Relaxed structures: amorphous SiO2/HfO2 with an oxide layer of 50% B and 50% Be

Each slab has the added oxide between SiO2 below and HfO2 above. Learned potentials melted, quenched and relaxed it. DFT then relaxed only its middle, for up to 12 steps.

A slab (B4Be4Hf24O106Si24), relaxed in r2SCAN:
162
Lattice="10.5 0 0 0 10.5 0 0 0 28" pbc="T T F"
O 7.79 6.24 5.18
O 4.939 6.402 5.231
O 10.41 6.859 5.17
O 6.233 4.165 5.405
O 9.533 4.225 5.51
O 0.733 9.463 5.541
O 2.525 7.428 5.554
O 2.498 0.951 5.72
Si 6.339 5.727 5.735
O 10.414 1.648 5.826
O 7.831 2.153 5.801
Si 9.263 5.832 5.762
Si 0.988 7.881 5.89
O 5.089 1.95 5.964
Si 1.001 0.464 6.168
Si 9.294 2.764 6.236
Si 6.422 2.822 6.272
Si 3.802 6.824 6.347
Si 3.625 1.691 6.631
O 2.949 3.075 7.118
O 6.349 5.993 7.341
O 4.55 7.909 7.312
O 3.467 5.588 7.38
O 9.305 6.053 7.386
O 0.857 7.606 7.492
O 1.061 4.887 7.729
O 0.977 0.293 7.773
O 7.126 8.416 7.816
O 3.947 0.714 7.865
O 9.174 3.035 7.859
O 6.599 3.22 7.859
Si 2.572 4.368 7.992
Si 5.906 7.375 8.047
Si 0.24 6.236 8.122
O 9.079 9.995 8.505
O 6.504 0.295 8.61
Si 7.905 3.385 8.836
Si 7.565 9.588 8.835
Si 0.049 10.492 9.045
Si 4.941 0.39 9.085
O 2.843 4.183 9.561
O 5.654 7.028 9.616
O 4.651 9.386 9.608
O 0.305 6.672 9.718
O 10.314 1.3 9.944
O 7.808 2.112 9.859
O 8.366 4.586 9.85
O 0.721 9.308 9.877
O 4.633 1.364 10.341
O 7.158 8.954 10.393
O 0.413 4.104 10.51
Si 5.532 8.371 10.498
Si 0.608 7.952 10.727
Si 1.953 3.766 10.844
Si 8.96 1.521 10.857
Si 9.406 4.244 11.081
O 2.259 2.219 11.188
O 8.647 0.157 11.559
Si 3.581 1.348 11.6
O 2.017 7.882 11.563
O 9.807 8.095 11.716
Be 8.412 9.179 11.688
O 9.186 2.814 11.83
O 4.729 8.215 11.866
O 3.095 10.325 11.881
O 2.376 4.678 12.122
O 9.24 5.374 12.241
Si 3.204 8.757 12.308
O 4.254 2.04 12.88
Be 9.107 7.475 12.994
O 7.813 8.345 12.962
B 2.007 4.546 13.415
Si 9.643 5.106 13.819
O 0.724 4.677 13.896
O 3.158 8.6 13.896
B 7.014 9.027 13.878
O 7.264 10.353 13.98
O 9.569 6.683 14.316
O 2.864 4.176 14.395
O 5.379 4.872 14.403
O 8.826 3.985 14.546
O 6.011 8.431 14.548
Hf 4.705 2.982 14.551
O 6.427 2.181 14.839
Si 7.297 0.888 15.227
Be 9.312 2.76 15.271
O 8.876 1.262 15.452
Hf 4.345 8.446 15.501
B 4.848 5.323 15.56
O 3.058 2.073 15.798
O 4.323 6.519 15.879
O 0.141 2.817 16.119
Hf 1.801 3.794 16.155
O 3.711 10.362 16.349
B 2.755 0.862 16.402
Hf 10.058 7.155 16.444
O 1.048 8.587 16.386
O 6.602 0.246 16.511
O 4.662 4.271 16.521
O 1.298 5.738 16.536
O 8.648 8.464 16.841
O 1.596 0.658 17.126
O 9.07 5.522 17.191
O 5.22 8.602 17.41
Hf 9.947 1.284 17.494
O 8.299 2.433 17.64
Hf 5.284 0.177 17.972
O 2.2 3.822 18.114
Hf 1.506 9.207 18.167
O 4.862 2.065 18.291
O 2.833 7.647 18.349
Hf 5.028 3.946 18.518
Hf 8.784 4.088 18.51
Hf 1.73 5.979 18.457
O 0.206 7.465 18.503
Hf 8.213 8.575 18.732
O 10.184 10.148 18.827
O 10.49 2.473 18.904
O 6.845 4.567 19.037
O 3.775 5.508 19.149
O 6.778 7.322 19.105
Hf 4.781 7.717 19.069
O 3.597 9.958 19.122
O 6.932 10.121 19.128
Be 1.117 3.447 19.229
O 0.148 4.882 19.245
O 1.675 3.671 20.772
O 5.173 3.67 20.772
O 8.674 3.67 20.773
O 1.672 8.92 20.773
O 5.174 8.92 20.775
O 8.674 8.92 20.775
O 1.675 0.945 20.968
O 5.177 0.945 20.968
O 8.674 0.944 20.972
O 1.677 6.196 20.965
O 5.174 6.195 20.968
O 8.675 6.193 20.971
Hf 3.425 5.081 21.257
Hf 6.923 5.082 21.257
Hf 10.426 5.081 21.256
Hf 3.424 10.332 21.257
Hf 6.924 10.331 21.262
Hf 10.425 10.331 21.259
Hf 1.676 2.418 22.355
Hf 5.175 2.416 22.355
Hf 8.674 2.416 22.357
Hf 1.676 7.665 22.355
Hf 5.174 7.666 22.358
Hf 8.676 7.666 22.358
O 3.424 3.709 22.728
O 6.921 3.708 22.727
O 10.425 3.708 22.726
O 3.421 8.959 22.727
O 6.924 8.958 22.733
O 10.425 8.956 22.73
O 3.426 1.269 22.782
O 6.924 1.269 22.786
O 10.425 1.268 22.782
O 3.425 6.518 22.784
O 6.923 6.519 22.782
O 10.428 6.516 22.781

A slab (B4Be4Hf24O106Si24), relaxed in r2SCAN:
162
Lattice="10.5 0 0 0 10.5 0 0 0 28" pbc="T T F"
O 7.074 5.351 5.219
O 8.519 3.264 5.29
O 4.987 6.878 5.379
O 9.658 9.838 5.41
O 0.181 1.954 5.558
O 0.359 4.674 5.57
O 2.232 6.563 5.648
O 10.15 7.222 5.581
O 5.812 2.971 5.657
O 3.707 4.437 5.693
O 7.643 7.976 5.659
Si 7.146 3.866 5.887
Si 6.57 6.749 5.869
Si 9.993 3.36 5.981
Si 3.713 6.039 6.041
Si 9.18 8.419 6.086
Si 0.029 0.477 6.21
Si 0.732 6.16 6.15
O 3.584 1.677 6.302
Si 4.358 3.107 6.391
O 1.559 10.446 6.418
Si 2.772 0.63 7.26
O 7.267 3.893 7.512
O 6.54 6.491 7.457
O 9.819 3.483 7.592
O 3.912 6.239 7.645
O 9.779 0.637 7.654
O 9.44 8.628 7.705
O 0.684 6.24 7.78
O 3.672 9.899 7.862
O 4.418 3.445 7.961
O 2.139 1.494 8.488
Si 8.556 4.02 8.467
Si 5.299 6.483 8.469
Si 9.726 9.904 8.73
O 8.817 5.601 8.79
Si 10.262 6.254 9.143
O 4.945 7.896 9.235
Si 4.373 9.418 9.215
Si 4.256 4.152 9.399
O 5.703 10.31 9.427
O 5.465 5.255 9.519
O 8.384 10.016 9.61
O 0.594 10.14 9.602
O 2.919 5.019 9.699
Si 1.968 0.48 9.842
O 8.504 3.103 9.819
O 10.079 7.698 9.963
O 0.461 5.296 10.238
O 3.143 9.853 10.203
Si 7.006 10.313 10.368
O 4.217 2.991 10.521
Si 1.9 5.222 10.937
O 7.052 1.262 11.046
O 2.062 1.484 11.089
Si 8.278 2.326 11.244
B 9.77 7.902 11.301
O 6.811 9.111 11.494
Si 3.037 2.666 11.596
O 9.507 1.316 11.738
O 2.051 3.915 11.88
O 2.211 6.481 11.912
O 9.842 9.137 11.892
O 9.417 6.79 12.009
O 7.893 3.335 12.397
O 4.745 7.674 12.597
Si 5.634 8.971 12.569
O 4.759 10.385 12.579
Si 9.94 0.059 12.674
O 3.871 2.396 12.936
O 0.947 0.243 13.242
B 9.217 6.704 13.353
Hf 3.179 6.866 13.572
B 5.276 0.17 13.817
Be 7.379 3.229 13.77
O 9.796 5.659 14.05
O 8.552 7.674 14.029
O 9.034 0.006 14.097
B 3.819 1.896 14.175
O 6.092 9.533 14.154
O 3.902 5.25 14.374
O 6.304 4.103 14.495
O 4.967 1.192 14.613
O 1.463 6.808 14.839
O 2.748 1.927 14.971
O 7.847 2.323 14.971
O 5.888 6.779 15.032
Hf 1.254 0.663 15.136
Si 5.366 5.27 15.076
O 3.52 8.363 15.125
Be 8.871 1.198 15.254
Si 0.15 5.968 15.386
Hf 8.983 8.844 15.505
O 0.44 9.211 15.516
O 10.322 1.859 15.666
Hf 5.48 8.456 16.044
O 0.512 4.638 16.254
O 8.145 5.161 16.294
Hf 7.177 3.481 16.447
Hf 1.987 8.222 16.396
O 9.947 7.003 16.509
O 8.519 0.249 16.643
Be 0.046 3.08 16.689
O 5.388 4.772 16.679
O 7.442 8.449 16.76
O 2.191 10.282 16.835
O 5.726 10.292 16.919
O 2.131 6.572 17.414
Be 7.24 9.929 17.366
O 9.147 3.223 17.603
O 1.285 2.768 17.668
O 4.806 7.572 17.654
O 6.836 2.304 18.032
Hf 1.929 4.708 18.034
Hf 9.04 5.478 17.959
O 3.788 2.213 18.103
Hf 2.144 1.042 18.436
Hf 5.333 5.912 18.441
Hf 5.278 1.032 18.459
Hf 8.864 1.277 18.457
O 0.128 0.36 18.819
O 7.238 5.268 18.843
O 3.724 4.932 18.95
O 7.354 10.406 18.907
O 0.242 5.052 18.953
O 3.703 10.311 19.022
O 1.957 1.113 20.577
O 5.462 1.109 20.577
O 8.959 1.112 20.58
O 1.956 6.364 20.579
O 5.461 6.36 20.574
O 8.962 6.361 20.574
O 1.96 3.834 20.774
O 5.46 3.832 20.767
O 8.961 3.833 20.776
O 1.959 9.085 20.776
O 5.461 9.082 20.77
O 8.959 9.084 20.771
Hf 0.21 4.949 21.062
Hf 3.71 4.948 21.058
Hf 7.211 4.947 21.057
Hf 0.208 10.199 21.063
Hf 3.71 10.197 21.059
Hf 7.21 10.199 21.061
Hf 1.96 2.361 22.163
Hf 5.46 2.362 22.16
Hf 8.959 2.361 22.166
Hf 1.959 7.612 22.164
Hf 5.46 7.61 22.16
Hf 8.959 7.611 22.16
O 0.209 1.067 22.537
O 3.709 1.065 22.532
O 7.21 1.067 22.536
O 0.207 6.316 22.537
O 3.712 6.314 22.532
O 7.211 6.316 22.53
O 0.21 3.509 22.59
O 3.711 3.507 22.585
O 7.206 3.509 22.587
O 0.207 8.759 22.588
O 3.711 8.756 22.587
O 7.208 8.758 22.587

A slab (B4Be4Hf24O106Si24), relaxed in r2SCAN:
162
Lattice="10.5 0 0 0 10.5 0 0 0 28" pbc="T T F"
O 1.726 0.815 5.251
O 8.563 4.352 5.304
O 4.494 1.259 5.449
O 8.873 7.211 5.384
O 9.904 9.843 5.372
O 7.326 1.817 5.575
O 9.898 2.016 5.609
O 2.766 3.223 5.632
Si 0.227 0.651 5.913
Si 2.967 1.622 5.943
O 5.592 3.574 5.856
O 6.58 5.995 5.913
Si 8.563 2.838 5.99
Si 8.208 5.837 5.96
Si 5.797 2.002 6.117
O 1.761 5.754 6.136
Si 9.53 8.482 6.199
Si 2.728 4.519 6.585
Si 5.654 4.928 6.721
O 4.114 5.325 6.847
O 0.451 7.987 6.753
Si 1.43 6.865 7.288
O 8.553 8.902 7.413
O 0.432 0.506 7.528
O 2.876 1.287 7.537
O 8.64 5.703 7.531
O 8.455 3.114 7.604
O 5.712 1.647 7.688
O 2.737 7.598 7.918
O 2.188 3.916 8.001
O 6.353 4.644 8.168
Si 7.969 4.474 8.378
Si 1.719 0.686 8.512
O 0.811 6.047 8.54
O 6.681 10.021 8.831
Si 8.082 9.222 8.91
Si 6.079 0.982 9.062
O 2.027 9.725 9.113
Si 1.558 4.777 9.248
Si 2.87 8.378 9.379
O 9.178 10.21 9.593
O 7.161 1.901 9.733
O 1.543 1.596 9.844
O 7.832 7.929 9.836
O 8.287 4.151 9.948
O 4.778 0.922 10.008
O 4.301 8.879 10.027
O 2.81 5.11 10.237
O 0.342 4.385 10.261
O 2.281 7.552 10.648
Si 7.889 2.781 10.827
Si 4.406 10.204 10.994
Si 9.351 0.054 11.164
Si 1.633 0.937 11.335
O 9.483 6.713 11.309
Si 8.231 7.762 11.416
O 8.933 1.628 11.461
Si 10.335 5.357 11.489
Si 2.57 6.17 11.464
O 2.974 0.084 11.64
O 0.399 10.439 11.585
O 8.607 9.311 11.934
O 6.919 3.225 11.986
O 5.46 10.181 12.249
O 1.203 5.794 12.252
O 7.06 7.206 12.337
O 1.554 2.132 12.424
O 9.523 4.376 12.497
O 3.742 6.168 12.54
Be 6.485 3.832 13.222
O 5.063 4.36 13.571
Be 6.364 7.559 13.598
B 4.282 5.681 13.734
Si 1.654 1.869 14.019
Hf 5.818 0.132 14.119
O 1.723 0.281 14.348
Hf 9.455 3.828 14.292
O 5.209 6.676 14.292
O 3.025 2.525 14.515
O 7.46 3.633 14.519
O 6.628 8.848 14.56
O 5.532 2.238 14.687
O 0.317 2.492 14.706
B 2.728 9.939 14.727
Si 4.27 3.5 14.783
O 3.357 5.056 14.817
O 8.704 7.405 14.834
O 4.045 10.336 14.761
O 7.606 1.253 15.11
O 2.448 8.68 15.172
B 6.853 2.528 15.261
O 9.88 5.365 15.395
B 9.329 6.57 15.681
Be 5.16 6.808 15.781
Hf 7.712 8.417 16.3
O 4.526 3.714 16.427
O 6.867 2.803 16.723
O 6.423 6.93 16.672
O 4.005 6.748 16.811
O 6.4 10.099 16.851
Hf 2.846 4.898 16.99
O 1.468 6.495 16.961
O 9.252 7.062 17.015
Hf 2.47 8.278 17.071
Hf 7.859 1.045 17.176
O 1.951 3.015 17.174
O 9.056 9.783 17.213
O 1.879 10.372 17.204
Be 2.552 1.465 17.754
O 9.626 1.63 17.972
O 4.122 1.416 18.147
Hf 5.467 3.267 18.241
O 9.57 4.654 18.235
Hf 0.258 10.312 18.324
Hf 0.348 3.197 18.436
Hf 0.052 6.35 18.413
Hf 5.439 6.631 18.446
O 3.969 8.676 18.382
Hf 5.224 10.193 18.486
O 4.122 4.87 18.553
O 0.996 8.388 18.724
O 6.696 1.379 18.869
O 1.513 4.93 18.915
O 6.583 4.941 18.862
O 6.574 8.38 18.927
O 1.467 1.412 19.001
O 0.218 3.16 20.531
O 5.468 3.16 20.538
O 0.216 6.662 20.533
O 5.465 6.663 20.538
O 0.215 10.16 20.532
O 5.464 10.161 20.538
O 2.747 3.161 20.731
O 7.995 3.162 20.735
O 2.744 6.661 20.732
O 7.993 6.664 20.736
O 2.743 10.162 20.732
O 7.992 10.162 20.735
Hf 1.632 1.412 21.015
Hf 6.882 1.412 21.023
Hf 1.634 4.91 21.016
Hf 6.883 4.912 21.022
Hf 1.631 8.411 21.016
Hf 6.88 8.413 21.025
Hf 4.218 3.16 22.122
Hf 9.47 3.161 22.119
Hf 4.216 6.66 22.122
Hf 9.469 6.662 22.119
Hf 4.215 10.161 22.122
Hf 9.469 10.161 22.119
O 0.264 1.412 22.487
O 3.071 1.412 22.545
O 5.513 1.411 22.495
O 8.323 1.412 22.548
O 0.265 4.909 22.487
O 3.072 4.911 22.546
O 5.513 4.911 22.492
O 8.325 4.914 22.547
O 0.264 8.412 22.49
O 3.071 8.411 22.544
O 5.512 8.411 22.497
O 8.324 8.413 22.548

A slab (B4Be4Hf24O106Si24), relaxed in r2SCAN:
162
Lattice="10.5 0 0 0 10.5 0 0 0 28" pbc="T T F"
O 9.453 1.031 5.249
O 0.976 9.902 5.241
O 2.692 1.472 5.261
O 9.105 8.671 5.448
O 3.424 9.337 5.434
O 3.265 4.152 5.484
O 4.354 6.725 5.507
O 8.498 3.562 5.631
Si 9.963 10.041 5.761
O 0.69 3.065 5.879
O 5.934 4.643 5.919
Si 2.359 10.477 5.856
Si 9.647 2.476 6.044
Si 2.338 2.895 6.012
O 8.193 6.123 5.974
Si 4.397 5.188 6.122
Si 4.208 8.184 6.254
Si 7.524 4.675 6.359
O 5.645 8.907 6.533
Si 8.807 7.499 6.581
O 10.143 7.243 7.444
O 9.979 10.101 7.383
O 2.252 0.192 7.488
O 9.347 2.107 7.607
O 2.799 2.696 7.568
O 3.351 7.867 7.607
O 7.481 0.161 7.734
O 3.961 5.355 7.69
O 7.769 8.031 7.688
Si 6.704 9.219 7.718
O 7.533 4.379 7.945
Si 9.003 0.622 8.164
Si 2.952 1.328 8.433
Si 3.072 6.487 8.443
O 1.5 6.109 8.576
O 4.458 0.77 8.697
Si 10.454 6.612 8.914
O 5.855 9.034 9.075
Si 8.041 4.463 9.45
O 9.405 5.426 9.395
O 9.322 0.679 9.758
Si 4.992 10.159 9.799
O 8.171 2.91 9.875
O 3.843 6.707 9.87
O 2.463 1.761 9.95
O 10.374 7.809 10.033
O 6.754 5.047 10.319
O 3.578 9.35 10.386
Si 8.789 1.76 10.895
O 4.655 3.292 10.948
O 5.759 0.26 11.017
Si 3.457 7.748 11.026
Si 3.305 2.432 11.24
Be 2.646 10.424 11.206
O 1.942 7.387 11.389
Si 0.606 8.328 11.395
Si 5.93 4.248 11.482
O 1.296 9.841 11.529
O 9.658 2.877 11.828
O 8.084 0.932 12.045
O 3.576 0.976 11.978
O 7.038 3.359 12.197
Be 5.169 0.759 12.293
O 2.346 3.234 12.261
O 4.349 7.806 12.35
O 5.324 5.205 12.649
O 10.307 8.382 12.784
Si 8.535 3.394 12.894
O 0.977 1.172 13.385
Be 7.465 1.072 13.487
O 5.771 1.227 13.589
Si 1.781 2.531 13.623
O 8.701 4.821 13.615
Hf 0.879 9.744 13.85
Si 3.892 7.882 13.934
O 2.401 8.467 14
O 8.23 2.467 14.209
Si 5.255 5.293 14.271
O 3.148 2.038 14.54
O 7.735 10.305 14.502
Be 5.061 2.154 14.647
O 0.992 3.542 14.588
O 4.022 6.345 14.56
O 4.949 8.846 14.673
O 5.392 3.758 14.896
O 6.48 5.957 15.14
Hf 7.926 4.293 15.395
O 10.007 10.05 15.445
B 8.647 10.329 15.506
O 2.134 0.062 15.577
B 2.587 1.351 15.643
Hf 5.937 10.063 15.858
O 5.263 1.482 16.079
O 9.562 4.851 16.401
Hf 0.682 3.64 16.521
O 8.043 0.054 16.738
O 2.148 2.041 16.729
O 7.589 2.676 16.698
O 6.896 8.404 16.783
O 10.153 1.909 17.03
O 1.764 5.176 17.08
Hf 6.009 6.678 17.222
Hf 0.788 0.281 17.26
O 7.267 5.13 17.308
O 1.307 8.61 17.334
Hf 5.698 3.044 17.385
O 4.71 4.801 17.44
O 4.547 9.691 17.356
B 0.741 7.619 18.098
O 4.256 7.129 18.235
O 9.925 7.263 18.189
Hf 8.535 1.855 18.341
Hf 3.099 5.39 18.416
Hf 8.871 5.386 18.449
Hf 3.19 8.922 18.404
Hf 8.178 9.082 18.375
O 4.367 2.101 18.548
O 9.774 10.331 18.539
O 9.664 3.649 18.753
O 2.046 0.092 18.894
O 1.732 7.058 18.945
O 7.242 7.09 18.903
O 7.141 0.133 18.997
O 6.941 3.213 19.005
O 2.41 3.404 19.04
B 3.31 2.371 19.256
O 3.102 1.827 20.581
O 8.353 1.826 20.582
O 3.102 5.321 20.579
O 8.351 5.323 20.584
O 3.1 8.826 20.576
O 8.35 8.824 20.581
O 0.574 1.83 20.777
O 5.824 1.822 20.77
O 0.572 5.325 20.775
O 5.823 5.319 20.775
O 0.573 8.826 20.777
O 5.822 8.82 20.773
Hf 1.688 0.077 21.063
Hf 6.939 0.072 21.063
Hf 1.692 3.577 21.065
Hf 6.942 3.571 21.064
Hf 1.687 7.075 21.06
Hf 6.938 7.071 21.064
Hf 4.356 1.821 22.164
Hf 9.605 1.826 22.168
Hf 4.353 5.319 22.165
Hf 9.604 5.323 22.168
Hf 4.351 8.82 22.162
Hf 9.601 8.824 22.167
O 3.058 0.072 22.536
O 8.308 0.075 22.539
O 3.061 3.575 22.54
O 8.31 3.575 22.54
O 3.057 7.076 22.532
O 8.306 7.077 22.539
O 0.249 0.076 22.588
O 5.5 0.071 22.586
O 0.253 3.577 22.593
O 5.503 3.568 22.589
O 0.249 7.073 22.589
O 5.498 7.069 22.588

A slab (B4Be4Hf24O106Si24), relaxed in r2SCAN:
162
Lattice="10.5 0 0 0 10.5 0 0 0 28" pbc="T T F"
O 9.097 1.572 5.133
O 8.231 4.339 5.221
O 7.171 6.848 5.223
O 8.261 9.441 5.278
O 0.413 10.182 5.522
Si 9.341 0.075 5.784
Si 8.939 3.014 5.924
O 5.529 4.785 5.893
Si 7.1 5.345 5.903
Si 7.196 8.347 5.91
O 5.653 8.899 5.928
O 3.192 10.084 5.873
O 5.599 0.946 6.107
O 2.897 3.779 6.346
O 10.487 3.394 6.435
Si 4.717 10.113 6.493
Si 1.708 10.411 6.505
O 1.726 1.472 6.944
O 7.702 2.66 6.948
Si 1.526 3.075 7.009
Si 4.393 4.19 6.951
Si 6.295 1.896 7.245
O 9.164 0.213 7.401
O 7.702 8.119 7.44
O 7.541 5.536 7.463
O 5.116 2.912 7.647
O 1.435 9.415 7.762
O 4.487 10.1 8.102
O 4.138 5.215 8.184
O 6.744 0.899 8.437
Si 7.386 6.855 8.406
O 1.603 3.578 8.542
Si 8.28 0.438 8.722
O 5.848 6.997 8.905
O 8.887 1.784 9.383
O 3.33 7.888 9.388
Si 1.384 9.98 9.37
Si 5.061 5.663 9.454
Si 4.116 9.354 9.496
O 8.472 6.814 9.576
O 0.691 0.898 9.732
O 8.075 9.751 9.801
O 6.137 4.603 10.021
O 1.659 5.636 10.042
O 2.859 10.234 10.024
Si 1.509 4.012 10.071
O 0.561 8.865 10.214
Si 10.089 1.861 10.44
Si 2.773 6.758 10.452
O 5.41 9.394 10.472
O 0.105 3.395 10.62
O 4.142 5.967 10.75
O 2.633 3.322 11.01
Si 6.956 9.521 10.984
Si 8.427 6.897 11.191
O 7.364 2.856 11.459
Si 6.799 4.353 11.492
O 7.396 8.088 11.618
O 7.977 5.453 11.725
O 2.118 7.473 11.746
Si 0.644 8.17 11.675
O 9.905 7.148 11.789
O 9.483 1.347 11.859
O 7.073 0.249 12.051
Si 7.938 1.618 12.333
O 4.473 1.872 12.276
Si 2.988 2.45 12.329
O 5.807 4.612 12.735
O 1.969 1.256 12.772
O 0.598 9.117 12.976
Be 4.696 0.985 13.483
O 2.857 3.499 13.661
O 4.137 10.078 13.828
O 7.87 2.088 13.868
O 5.489 6.879 14.133
Hf 2.036 10.244 14.063
Si 5.912 5.328 14.212
O 10.024 4.867 14.257
O 8.72 8.337 14.43
Be 10.21 8.945 14.421
Be 4.2 3.359 14.563
O 7.505 5.215 14.707
O 4.507 1.863 14.811
O 2.615 8.298 14.786
Hf 1.341 4.107 14.917
O 2.067 5.964 14.933
B 1.733 7.252 14.98
Hf 4.808 8.475 15.019
O 0.249 10.313 15.023
O 10.421 2.524 15.176
Hf 8.59 3.383 15.174
O 4.988 4.455 15.162
O 0.39 7.585 15.173
O 6.639 9.284 15.171
Hf 9.215 6.365 15.299
B 7.7 8.518 15.352
B 4.069 1.042 15.833
Be 0.082 1.111 15.79
O 2.709 0.741 15.981
O 7.86 7.625 16.454
O 5.023 0.491 16.608
O 7.538 2.737 16.743
O 2.068 3.814 16.673
O 9.42 4.907 16.718
O 4.607 8.02 16.878
O 0.186 1.057 17.288
B 7.534 2.627 18.094
Hf 2.064 0.878 18.257
O 8.567 9.71 18.364
Hf 5.094 0.709 18.541
O 3.642 2.211 18.495
Hf 2.607 4.247 18.538
Hf 7.654 7.903 18.547
O 3.545 5.968 18.604
O 8.79 2.712 18.726
Hf 9.675 4.702 18.723
O 3.496 9.94 18.659
Hf 4.308 7.76 18.768
Hf 9.602 0.69 18.898
O 6.438 2.334 18.872
O 0.966 5.458 18.901
O 8.875 6.414 18.916
O 6.084 6.722 19.01
O 1.095 2.633 19.134
O 6.066 9.464 19.093
O 0.802 10.042 19.158
O 2.455 0.902 20.711
O 7.707 0.91 20.718
O 2.457 4.406 20.713
O 7.707 4.4 20.718
O 2.457 7.904 20.716
O 7.706 7.904 20.717
O 5.179 0.905 20.907
O 10.428 0.904 20.907
O 5.179 4.403 20.911
O 10.43 4.405 20.909
O 5.18 7.904 20.912
O 10.428 7.905 20.91
Hf 1.044 2.655 21.193
Hf 6.297 2.654 21.203
Hf 1.045 6.155 21.199
Hf 6.294 6.153 21.201
Hf 1.044 9.655 21.197
Hf 6.294 9.656 21.198
Hf 3.707 0.903 22.297
Hf 8.96 0.904 22.301
Hf 3.707 4.402 22.299
Hf 8.96 4.403 22.302
Hf 3.708 7.903 22.3
Hf 8.959 7.904 22.301
O 2.413 2.655 22.666
O 4.855 2.652 22.725
O 7.664 2.657 22.681
O 10.108 2.653 22.722
O 2.413 6.155 22.674
O 4.855 6.153 22.725
O 7.664 6.155 22.674
O 10.106 6.154 22.725
O 2.414 9.658 22.672
O 4.854 9.654 22.722
O 7.664 9.658 22.672
O 10.106 9.654 22.725

A slab (B4Be4Hf24O106Si24), relaxed in r2SCAN:
162
Lattice="10.5 0 0 0 10.5 0 0 0 28" pbc="T T F"
O 8.393 4.509 5.113
O 8.244 7.063 5.103
O 7.973 9.884 5.187
O 0.347 5.81 5.324
O 7.394 2.097 5.455
O 5.726 4.216 5.588
O 3.001 4.612 5.617
Si 9.213 5.822 5.639
O 9.852 1.128 5.791
Si 7.237 3.66 5.891
Si 8.273 8.459 5.944
Si 8.248 0.815 5.963
O 0.649 3.451 6.034
Si 1.443 4.853 6.127
O 4.195 2.248 6.224
Si 4.308 3.884 6.311
O 9.821 8.393 6.381
Si 0.405 1.994 6.671
O 1.873 1.411 6.922
O 1.326 9.439 7.191
Si 3.43 1.327 7.311
O 9.158 5.789 7.266
O 7.431 8.527 7.359
O 3.8 10.243 7.416
O 7.784 0.582 7.517
O 7.485 3.846 7.504
O 1.698 5.361 7.658
Si 0.031 8.687 7.784
O 4.382 4.26 7.915
O 3.086 7.684 7.978
Si 2.68 9.255 8.039
O 10.147 2.132 8.067
Si 8.338 4.94 8.362
Si 7.905 9.722 8.398
Si 1.965 6.646 8.597
O 0.535 7.417 8.654
O 9.495 9.501 8.728
O 3.798 1.893 8.784
O 7.37 6.008 9.096
Si 4.543 3.277 9.247
O 9.352 4.255 9.403
Si 9.817 2.698 9.535
O 2.47 9.53 9.624
O 6.059 2.853 9.753
O 7.071 9.806 9.765
O 2.106 5.943 10.007
O 8.476 1.974 10.141
O 0.5 2.46 10.556
O 3.997 3.935 10.599
Si 7.008 6.469 10.598
O 5.51 7.114 10.702
Si 7.121 2.425 10.866
Si 2.276 9.186 11.2
O 8.065 7.446 11.287
O 6.904 5.044 11.359
Si 7.105 9.995 11.362
Si 1.795 6.366 11.519
O 1.3 7.91 11.498
O 6.684 1.061 11.714
O 1.678 0 11.845
O 3.636 8.639 11.884
Si 3.595 4.277 12.137
O 3.238 5.907 12.142
Si 5.049 7.899 12.061
O 6.034 9.17 12.175
Hf 1.068 1.779 12.325
O 8.451 9.853 12.261
O 7.461 3.147 12.365
O 0.74 5.525 12.402
O 2.372 3.308 12.495
Be 8.395 8.286 12.498
B 7.241 4.563 12.592
O 4.691 4.251 13.338
O 9.821 1.648 13.354
O 5.374 7.05 13.427
Hf 7.947 1.394 13.624
O 7.37 5.215 13.729
Si 0.955 5.454 14.033
O 8.243 7.726 13.968
O 2.019 1.315 14.16
Be 6.934 6.663 14.184
O 4.536 0.173 14.373
O 0.238 6.851 14.465
O 0.326 4.086 14.597
O 2.483 5.534 14.598
Be 3.074 0.329 14.827
Hf 4.492 5.647 14.77
O 7.387 2.575 15.03
Si 9.439 7.575 15.048
O 6.891 10.453 15.04
B 5.547 0.326 15.189
O 2.3 9.245 15.222
Hf 1.396 2.666 15.466
O 6.259 6.578 15.675
O 9.929 8.95 15.807
B 2.45 8.092 15.956
O 3.616 7.396 16.183
O 4.918 4.236 16.311
O 8.963 6.652 16.327
O 2.764 1.005 16.425
O 0.197 1.461 16.373
O 5.368 0.891 16.516
Hf 1.069 10.213 16.634
Hf 6.728 2.966 16.823
O 2.214 3.901 16.937
O 1.459 7.862 16.946
Hf 6.985 10.241 17.312
O 7.555 4.576 17.522
Hf 7.004 6.443 17.509
O 7.746 1.452 17.684
O 7.956 8.473 17.692
Hf 9.927 7.75 17.756
Hf 3.897 0.843 18.141
Be 1.55 3.146 18.102
Hf 3.912 4.221 18.098
O 2.737 9.682 18.239
Hf 3.426 7.718 18.3
O 10.489 9.743 18.274
O 5.236 2.683 18.434
O 5.022 6.203 18.357
O 0.122 3.28 18.522
O 10.112 5.718 18.634
O 5.461 9.849 18.647
O 2.675 2.423 18.792
B 9.913 4.389 18.906
O 2.209 6.487 19.096
O 7.386 6.886 19.644
O 9.772 7.942 19.844
O 9.196 3.996 20.035
O 4.085 4.348 20.177
O 4.102 0.968 20.336
O 6.716 0.966 20.286
O 9.423 1.071 20.314
O 6.613 4.413 20.295
O 4.152 7.818 20.301
Hf 0.01 9.878 20.251
O 1.331 4.441 20.519
Hf 0.661 6.437 20.502
Hf 5.593 2.695 20.672
Hf 5.699 6.228 20.702
O 1.403 0.782 20.844
Hf 0.26 2.639 20.779
O 1.424 8.385 21.049
Hf 5.499 9.907 21.015
Hf 8.274 7.649 21.374
O 6.298 8.176 21.504
Hf 8.185 4.341 21.698
O 9.577 6.074 21.71
Hf 2.879 4.444 21.822
O 9.013 9.549 21.813
Hf 8.053 1.028 21.85
Hf 2.978 1.164 21.983
Hf 3.119 7.79 21.959
O 4.226 2.765 22.212
O 6.946 2.78 22.18
O 7.147 6.015 22.2
O 4.304 6.056 22.221
O 9.421 2.698 22.332
O 1.849 6.199 22.263
O 1.748 2.773 22.384
O 3.68 9.745 22.407
O 6.436 0.085 22.59
